Relaxed structures: R32 Ga7Te10(01-12) on P3121 AlAsO4(01-12)

1 cell of Ga7Te10(01-12) on 2 of AlAsO4(01-12), with [01-1-1] along [2-1-10]; the film is strained by −1.8% and −3.0% in the plane and +1.5% along its normal. The learned potential PET-MAD placed the film on the substrate, for up to three pairs of terminations. DFT then relaxed up to 6 Å on each side of the interface, with the rest of the substrate held and the rest of the film rigid, and the same atoms of each slab alone.

The interface (36 Al, 36 As, 56 Ga, 144 O and 80 Te atoms), relaxed in r2SCAN+rVV10:
352
Lattice="9.917 0 0 0 14.1191 0 0 0 64" pbc="T T F"
O 3.459 9.316 6.879
O 8.418 9.316 6.879
O 2.095 3.025 7.345
O 7.053 3.025 7.345
O 4.76 0.698 7.784
O 9.719 0.698 7.784
O 4.281 5.431 7.773
O 9.24 5.431 7.773
O 1.508 7.55 7.797
O 6.466 7.55 7.797
As 3.171 4.163 8.18
As 8.129 4.163 8.18
As 2.613 8.801 8.152
As 7.572 8.801 8.152
Al 0.727 2.214 8.263
Al 5.686 2.214 8.263
O 2.534 13.107 8.329
O 7.493 13.107 8.329
Al 0.78 6.212 8.637
Al 5.739 6.212 8.637
O 0.008 12.183 8.641
O 4.967 12.183 8.641
As 4.095 13.603 8.737
As 9.053 13.603 8.737
O 4.285 3.105 8.881
O 9.243 3.105 8.881
O 1.953 4.907 9.043
O 6.912 4.907 9.043
O 1.782 10.094 8.97
O 6.741 10.094 8.97
Al 1.63 11.778 9.062
Al 6.588 11.778 9.062
O 3.569 8.296 9.502
O 8.527 8.296 9.502
O 1.459 1.613 9.732
O 6.418 1.613 9.732
O 0.967 6.855 10.287
O 5.925 6.855 10.287
O 3.972 13.967 10.392
O 8.93 13.967 10.392
O 1.796 12.07 11.031
O 6.754 12.07 11.031
Al 3.614 8.933 11.115
Al 8.573 8.933 11.115
O 4.242 5.036 11.2
O 9.201 5.036 11.2
As 1.125 1.987 11.33
As 6.084 1.987 11.33
O 4.547 10.475 11.439
O 9.506 10.475 11.439
Al 2.819 13.523 11.628
Al 7.778 13.523 11.628
O 1.927 3.401 11.708
O 6.886 3.401 11.708
As 0.222 6.349 11.676
As 5.181 6.349 11.676
O 4.486 2.2 11.769
O 9.445 2.2 11.769
O 2.071 9.417 11.829
O 7.029 9.417 11.829
O 1.722 0.654 12.148
O 6.68 0.654 12.148
Al 3.6 3.691 12.066
Al 8.558 3.691 12.066
O 4.238 7.649 12.133
O 9.197 7.649 12.133
As 1.114 10.758 12.057
As 6.072 10.758 12.057
O 1.236 5.972 12.97
O 6.195 5.972 12.97
O 3.72 13.052 13.044
O 8.679 13.052 13.044
O 1.241 11.162 13.688
O 6.2 11.162 13.688
O 3.716 4.123 13.762
O 8.674 4.123 13.762
O 1.759 2.447 14.6
O 6.718 2.447 14.6
O 4.201 9.442 14.584
O 9.159 9.442 14.584
Al 1.12 6.404 14.666
Al 6.079 6.404 14.666
As 3.593 13.457 14.675
As 8.551 13.457 14.675
O 4.437 0.767 14.971
O 9.396 0.767 14.971
O 2.001 7.886 14.993
O 6.959 7.886 14.993
As 2.731 3.742 15.07
As 7.69 3.742 15.07
Al 0.239 10.801 15.07
Al 5.197 10.801 15.07
O 2.001 13.716 15.148
O 6.959 13.716 15.148
O 4.437 6.716 15.17
O 9.396 6.716 15.17
Al 1.12 1.079 15.474
Al 6.079 1.079 15.474
O 1.759 5.036 15.541
O 6.718 5.036 15.541
As 3.593 8.146 15.465
As 8.551 8.146 15.465
O 4.201 12.161 15.556
O 9.159 12.161 15.556
O 3.716 3.36 16.378
O 8.674 3.36 16.378
O 1.241 10.44 16.452
O 6.2 10.44 16.452
O 3.72 8.55 17.097
O 8.679 8.55 17.097
O 1.236 1.511 17.171
O 6.195 1.511 17.171
O 1.722 6.83 17.992
O 6.68 6.83 17.992
O 4.238 13.954 18.008
O 9.197 13.954 18.008
Al 3.6 3.792 18.075
Al 8.558 3.792 18.075
As 1.114 10.845 18.084
As 6.072 10.845 18.084
O 4.48 5.274 18.401
O 9.438 5.274 18.401
O 1.958 12.274 18.379
O 6.917 12.274 18.379
As 0.252 1.13 18.479
As 5.211 1.13 18.479
Al 2.718 8.189 18.479
Al 7.676 8.189 18.479
O 1.958 4.104 18.578
O 6.917 4.104 18.578
O 4.48 11.104 18.556
O 9.438 11.104 18.556
O 4.238 2.424 18.949
O 9.197 2.424 18.949
As 1.114 5.533 18.873
As 6.072 5.533 18.873
Al 3.6 12.586 18.883
Al 8.558 12.586 18.883
O 1.722 9.549 18.965
O 6.68 9.549 18.965
O 1.236 0.748 19.787
O 6.195 0.748 19.787
O 3.72 7.828 19.86
O 8.679 7.828 19.86
O 1.241 5.938 20.505
O 6.2 5.938 20.505
O 3.716 13.018 20.579
O 8.674 13.018 20.579
O 6.754 11.347 21.289
O 4.088 4.262 21.41
O 1.846 11.329 21.441
Al 1.115 1.153 21.503
Al 6.07 1.152 21.504
O 9.053 4.226 21.482
As 3.615 8.317 21.453
As 8.61 8.326 21.452
O 9.545 9.676 21.636
O 4.531 9.672 21.692
O 1.988 2.648 21.805
O 4.417 1.526 21.914
O 6.955 2.618 21.88
Al 0.239 5.5 21.862
Al 5.183 5.521 21.855
As 2.789 12.641 21.923
As 7.692 12.626 21.873
O 9.395 1.51 21.992
O 2.072 8.523 22.026
O 7.05 8.545 21.994
As 3.563 2.914 22.292
Al 6.144 10.057 22.262
O 6.704 13.889 22.339
As 8.527 2.888 22.379
Al 1.178 10.045 22.399
O 1.789 13.913 22.353
O 4.232 7.02 22.49
O 9.172 6.983 22.455
O 1.369 5.111 23.106
O 6.282 5.092 23.114
O 8.653 12.152 23.142
O 3.806 12.245 23.182
O 3.759 3.325 23.904
O 6.274 10.568 23.897
O 8.698 3.318 23.992
O 1.364 10.399 24.067
Al 8.783 7.29 24.349
Al 3.842 7.325 24.397
O 9.145 8.939 24.415
As 1.335 5.579 24.726
As 6.242 5.561 24.729
O 4.408 8.886 24.709
O 1.741 1.612 24.795
O 2.189 7.03 24.764
O 7.138 6.982 24.785
Al 3.774 12.731 24.902
Al 8.563 12.656 24.855
O 9.568 14.098 24.918
O 6.813 1.543 25.104
O 4.676 5.998 25.13
O 9.67 6 25.096
O 4.65 0.055 25.188
As 0.303 9.955 25.342
As 5.435 10.117 25.28
O 2.099 13.002 25.328
Al 2.838 2.866 25.351
Al 7.768 2.91 25.459
O 6.998 12.981 25.468
As 1.148 0.254 25.649
O 1.889 4.372 25.705
O 6.743 4.368 25.744
O 9.301 11.322 25.716
O 4.437 11.342 25.815
As 6.128 0.258 26.108
O 6.574 9.515 26.331
O 0.936 9.197 26.619
O 3.594 2.517 26.838
O 8.635 2.984 26.982
Ga 7.143 9.377 28.129
Te 0.642 0.53 28.193
Ga 2.64 2.224 28.308
Te 8.419 7 28.292
Ga 6.454 5.205 28.635
Te 7.67 2.77 28.651
Te 8.807 11.207 28.794
Te 1.653 4.533 29.233
Te 4.84 9.101 29.22
Te 2.4 12.131 30.072
Te 4.28 1.647 30.299
Ga 4.811 11.347 30.27
Ga 9.596 3.338 30.451
Te 1.681 8.018 30.603
Ga 9.148 7.324 30.844
Te 5.184 5.772 30.955
Ga 3.309 3.961 31.241
Ga 8.275 10.945 31.268
Te 9.901 0.95 31.464
Ga 2.471 0.208 31.56
Te 6.407 12.805 31.652
Ga 1.968 10.198 31.899
Te 9.127 5.12 32.34
Te 7.414 8.665 32.29
Ga 6.573 4.863 33.018
Te 6.544 2.227 33.098
Te 0.104 11.507 33.197
Te 4.072 9.796 33.487
Te 2.486 3.916 33.677
Ga 5.131 12.185 33.94
Te 3.094 13.874 34.091
Ga 4.179 2.132 34.35
Ga 9.078 9.267 34.307
Te 5.819 6.398 34.959
Te 0.865 7.486 34.953
Ga 7.458 2.134 35.575
Ga 2.566 9.273 35.597
Te 8.546 13.876 35.833
Ga 6.511 12.187 35.982
Te 9.155 3.917 36.241
Te 7.584 9.806 36.421
Te 1.601 11.482 36.724
Te 5.13 2.256 36.836
Ga 5.115 4.893 36.931
Te 2.53 5.09 37.448
Te 4.198 8.646 37.619
Te 1.849 0.912 38.02
Ga 9.635 10.214 38.066
Ga 9.332 0.189 38.339
Te 5.237 12.828 38.259
Ga 3.399 10.984 38.619
Ga 8.349 3.925 38.674
Te 6.504 5.759 39.036
Ga 2.411 7.257 38.957
Ga 2.124 3.163 39.226
Te 9.892 7.967 39.281
Te 7.544 1.586 39.668
Te 9.212 12.143 39.844
Ga 6.626 11.95 40.361
Te 6.611 9.311 40.463
Te 0.232 4.421 40.564
Te 4.175 2.736 40.862
Te 2.588 10.975 41.052
Ga 5.233 5.125 41.315
Te 3.197 6.814 41.466
Ga 9.181 2.207 41.682
Ga 4.282 9.192 41.725
Te 0.968 0.426 42.328
Te 5.922 13.458 42.333
Ga 7.561 9.194 42.95
Ga 2.669 2.213 42.972
Te 8.649 6.817 43.207
Ga 6.614 5.127 43.357
Te 9.257 10.976 43.616
Te 7.687 2.746 43.795
Te 1.704 4.422 44.098
Te 5.233 9.315 44.21
Ga 5.218 11.953 44.306
Te 2.633 12.149 44.822
Te 4.301 1.586 44.994
Ga 9.738 3.155 45.441
Te 1.951 7.971 45.395
Te 5.34 5.769 45.633
Ga 9.435 7.248 45.713
Ga 3.502 3.924 45.993
Ga 8.452 10.984 46.049
Ga 2.514 0.197 46.331
Te 6.606 12.818 46.411
Ga 2.227 10.223 46.601
Te 0.078 0.907 46.656
Te 7.647 8.645 47.043
Te 9.315 5.084 47.219
Ga 6.729 4.891 47.736
Te 6.714 2.252 47.837
Te 0.335 11.48 47.939
Te 4.278 9.796 48.236
Te 2.691 3.916 48.427
Ga 5.336 12.185 48.69
Te 3.3 13.874 48.84
Ga 4.385 2.132 49.099
Ga 9.284 9.267 49.057
Te 6.025 6.398 49.708
Te 1.071 7.486 49.703
Ga 7.664 2.134 50.324
Ga 2.772 9.273 50.347
Te 8.752 13.876 50.582
Ga 6.716 12.187 50.731
Te 9.36 3.917 50.99
Te 7.789 9.806 51.17
Te 1.807 11.482 51.473
Te 5.324 2.211 51.572
Ga 5.334 4.847 51.64
Te 2.783 4.957 52.315
Te 4.381 8.608 52.371
Ga 9.833 10.225 52.844
Te 2.057 0.876 52.969
Te 5.519 12.783 53.04
Ga 9.488 0.266 53.099
Ga 3.644 11.004 53.32
Ga 8.711 3.869 53.512
Ga 2.512 7.208 53.64
Te 6.822 5.791 53.653
Te 0.108 7.949 54.022
Te 7.57 1.609 54.216
Ga 2.292 3.086 54.291
Te 9.456 12.203 54.633
Ga 6.886 11.823 55.185
Ga 4.989 4.976 55.274
Te 0.41 4.402 55.44
Te 7.039 9.252 55.57
Te 4.364 2.633 55.848
Te 2.867 10.976 55.784
Ga 4.581 9.116 55.941
Te 3.378 6.812 56.203
Ga 8.377 0.356 56.652
Te 6.041 13.208 57.148

The strained slab of R32 Ga7Te10(01-12) alone (56 Ga and 80 Te atoms), relaxed in r2SCAN+rVV10:
136
Lattice="9.917 0 0 0 14.1191 0 0 0 43.2" pbc="T T F"
Te 1.008 0.38 6.608
Te 8.483 6.849 7.914
Ga 2.174 1.903 8.014
Te 7.611 2.727 8.167
Ga 7.411 9.203 8.242
Te 4.89 9.297 8.264
Te 8.958 11.202 8.312
Te 1.577 4.376 8.738
Ga 6.898 5.011 8.893
Te 2.373 12.181 9.521
Te 4.185 1.592 9.729
Ga 4.802 11.412 9.651
Ga 9.475 3.105 9.95
Te 1.821 8.023 10.084
Te 5.072 5.862 10.482
Ga 9.343 7.279 10.481
Ga 3.283 3.894 10.722
Ga 8.357 11.05 10.817
Ga 2.375 0.227 11.088
Te 6.41 12.812 11.104
Te 9.816 0.903 11.26
Ga 2.038 10.246 11.369
Te 7.49 8.689 11.719
Te 9.09 5.023 11.811
Ga 6.523 4.875 12.534
Te 6.537 2.233 12.574
Te 0.178 11.53 12.731
Te 4.104 9.816 12.986
Te 2.518 3.936 13.177
Ga 5.163 12.205 13.44
Te 3.126 13.894 13.59
Ga 4.211 2.153 13.849
Ga 9.11 9.287 13.807
Te 5.851 6.418 14.458
Te 0.897 7.506 14.453
Ga 7.49 2.154 15.074
Ga 2.598 9.293 15.097
Te 8.579 13.897 15.332
Ga 6.543 12.207 15.481
Te 9.187 3.937 15.74
Te 7.616 9.826 15.92
Te 1.633 11.502 16.223
Te 5.162 2.276 16.335
Ga 5.147 4.913 16.43
Te 2.562 5.11 16.947
Te 4.23 8.666 17.119
Te 1.881 0.932 17.519
Ga 9.667 10.234 17.566
Ga 9.364 0.209 17.838
Te 5.269 12.848 17.758
Ga 3.431 11.004 18.118
Ga 8.381 3.945 18.173
Te 6.536 5.779 18.535
Ga 2.443 7.277 18.456
Ga 2.156 3.183 18.726
Te 0.007 7.987 18.78
Te 7.576 1.606 19.168
Te 9.244 12.164 19.344
Ga 6.658 11.971 19.86
Te 6.643 9.332 19.962
Te 0.264 4.441 20.064
Te 4.207 2.757 20.361
Te 2.62 10.996 20.551
Ga 5.266 5.146 20.814
Te 3.229 6.835 20.965
Ga 9.213 2.227 21.181
Ga 4.314 9.212 21.224
Te 1 0.447 21.828
Te 5.954 13.478 21.833
Ga 7.593 9.214 22.449
Ga 2.701 2.234 22.471
Te 8.681 6.837 22.707
Ga 6.646 5.148 22.856
Te 9.29 10.997 23.115
Te 7.719 2.767 23.295
Te 1.736 4.443 23.598
Te 5.265 9.335 23.71
Ga 5.25 11.973 23.805
Te 2.665 12.17 24.322
Te 4.333 1.606 24.494
Ga 9.77 3.175 24.941
Te 1.984 7.992 24.894
Te 5.372 5.789 25.133
Ga 9.467 7.269 25.213
Ga 3.534 3.945 25.493
Ga 8.484 11.004 25.548
Ga 2.546 0.218 25.831
Te 6.638 12.839 25.91
Ga 2.259 10.243 26.1
Te 0.11 0.928 26.155
Te 7.679 8.666 26.542
Te 9.347 5.104 26.718
Ga 6.761 4.911 27.235
Te 6.746 2.272 27.337
Te 0.367 11.501 27.439
Te 4.31 9.816 27.736
Te 2.723 3.936 27.926
Ga 5.368 12.205 28.189
Te 3.332 13.894 28.34
Ga 4.417 2.153 28.599
Ga 9.316 9.287 28.556
Te 6.057 6.418 29.207
Te 1.103 7.506 29.202
Ga 7.696 2.154 29.824
Ga 2.804 9.293 29.846
Te 8.784 13.897 30.081
Ga 6.749 12.207 30.231
Te 9.392 3.937 30.49
Te 7.822 9.826 30.669
Te 1.839 11.502 30.972
Te 5.356 2.231 31.071
Ga 5.367 4.868 31.14
Te 2.815 4.978 31.814
Te 4.413 8.629 31.87
Ga 9.866 10.245 32.344
Te 2.089 0.896 32.468
Te 5.551 12.803 32.54
Ga 9.52 0.286 32.599
Ga 3.676 11.024 32.82
Ga 8.744 3.889 33.011
Ga 2.544 7.228 33.139
Te 6.855 5.811 33.152
Te 0.14 7.97 33.521
Te 7.602 1.63 33.715
Ga 2.324 3.107 33.79
Te 9.488 12.224 34.133
Ga 6.919 11.843 34.684
Ga 5.022 4.997 34.773
Te 0.442 4.422 34.939
Te 7.072 9.272 35.069
Te 4.397 2.654 35.347
Te 2.899 10.996 35.283
Ga 4.613 9.136 35.44
Te 3.41 6.833 35.703
Ga 8.409 0.376 36.151
Te 6.074 13.229 36.648
